Relaxed structures from a DFT study of the aqueous cleavage of the Si-O bond of SiH2(OH)-OSiH3 (a cluster model of hydrogen silsesquioxane) by water; 3 further explicit waters

They can include metastable forms and fragments. Learned potentials proposed many of the starting structures.

The reactants' complex (14 H, 6 O and 2 Si atoms, singlet), relaxed in B3LYP-D4 in a continuum of water:
22
pbc="F F F"
O 0.951 0.08 1.756
Si -0.631 0.103 2.207
O -1.623 0.204 0.907
Si -2.343 1.091 -0.278
O 0.772 0.435 -2.432
O 1.809 -2.119 0.581
O 0.082 -2.03 -1.507
O 1.651 1.852 -0.262
H 1.466 1.26 0.504
H -0.98 -1.145 2.918
H -0.801 1.302 3.054
H -3.687 1.517 0.18
H -2.477 0.241 -1.482
H -1.529 2.289 -0.594
H 0.073 0.958 -2.852
H 1.305 -0.772 1.354
H 1.659 -2.924 1.1
H 1.171 -2.173 -0.18
H 0.26 -1.119 -1.858
H -0.83 -2 -1.18
H 2.613 1.968 -0.265
H 1.086 0.983 -1.669

The products' complex (14 H, 6 O and 2 Si atoms, singlet), relaxed in B3LYP-D4 in a continuum of water:
22
pbc="F F F"
O -0.524 -1.971 -1.05
Si -1.891 -1.058 -1.101
O 1.067 -1.125 0.977
Si 0.571 -1.192 2.559
O 1.735 1.236 -0.05
O -1.586 0.525 -1.458
O -0.818 2.104 0.563
O 0.904 1.093 -2.624
H 0.112 -1.755 -0.321
H -2.704 -1.609 -2.203
H -2.591 -1.115 0.206
H -0.029 -2.532 2.747
H 1.718 -1.016 3.484
H -0.438 -0.139 2.84
H 1.394 -0.252 0.617
H 2.604 1.644 0.081
H -0.013 0.856 -2.358
H -1.371 1.131 -0.691
H 0.143 1.9 0.497
H -1.091 1.753 1.425
H 1.577 1.202 -1.031
H 1.232 0.32 -3.109

An intermediate (14 H, 6 O and 2 Si atoms, singlet), relaxed in B3LYP-D4 in a continuum of water:
22
pbc="F F F"
O 0.698 1.188 -1.37
Si 1.139 -0.448 -1.137
O 0.888 -0.175 0.667
Si 2.071 -0.352 1.8
O -1.299 2.559 -0.157
O -1.393 0.519 1.401
O -2.449 -1.512 0.229
O -0.058 -1.666 -1.042
H 0.698 1.419 -2.311
H 1.312 -0.668 -2.654
H 2.568 -0.79 -0.821
H 2.597 -1.74 1.839
H 1.464 -0.033 3.116
H 3.21 0.572 1.561
H -2.025 2.669 -0.79
H -0.564 2.123 -0.666
H -0.409 0.221 1.143
H -1.521 1.361 0.836
H -1.966 -0.217 0.987
H -1.607 -1.634 -0.287
H -0.22 -2.064 -1.911
H -3.134 -1.332 -0.433

An intermediate (14 H, 6 O and 2 Si atoms, singlet), relaxed in B3LYP-D4 in a continuum of water:
22
pbc="F F F"
O 0.766 0.455 -0.052
Si -0.73 0.914 -0.671
O -0.458 2.584 -0.833
Si -0.708 3.998 -0.05
O 0.717 -2.914 -1.608
O -0.703 -2.338 1.957
O -1.198 -1.233 -0.53
O 1.755 -1.939 0.762
H 1.39 1.193 0.032
H -1.842 0.925 0.299
H -0.957 0.585 -2.088
H -1.167 5.024 -1.02
H -1.738 3.839 1.01
H 0.551 4.472 0.581
H 1.199 -2.57 -2.375
H 1.277 -2.687 -0.831
H -0.831 -1.748 2.715
H 0.255 -2.269 1.738
H -0.578 -1.811 -1.04
H -1.145 -1.585 0.393
H 2.657 -1.873 1.111
H 1.489 -1.022 0.499
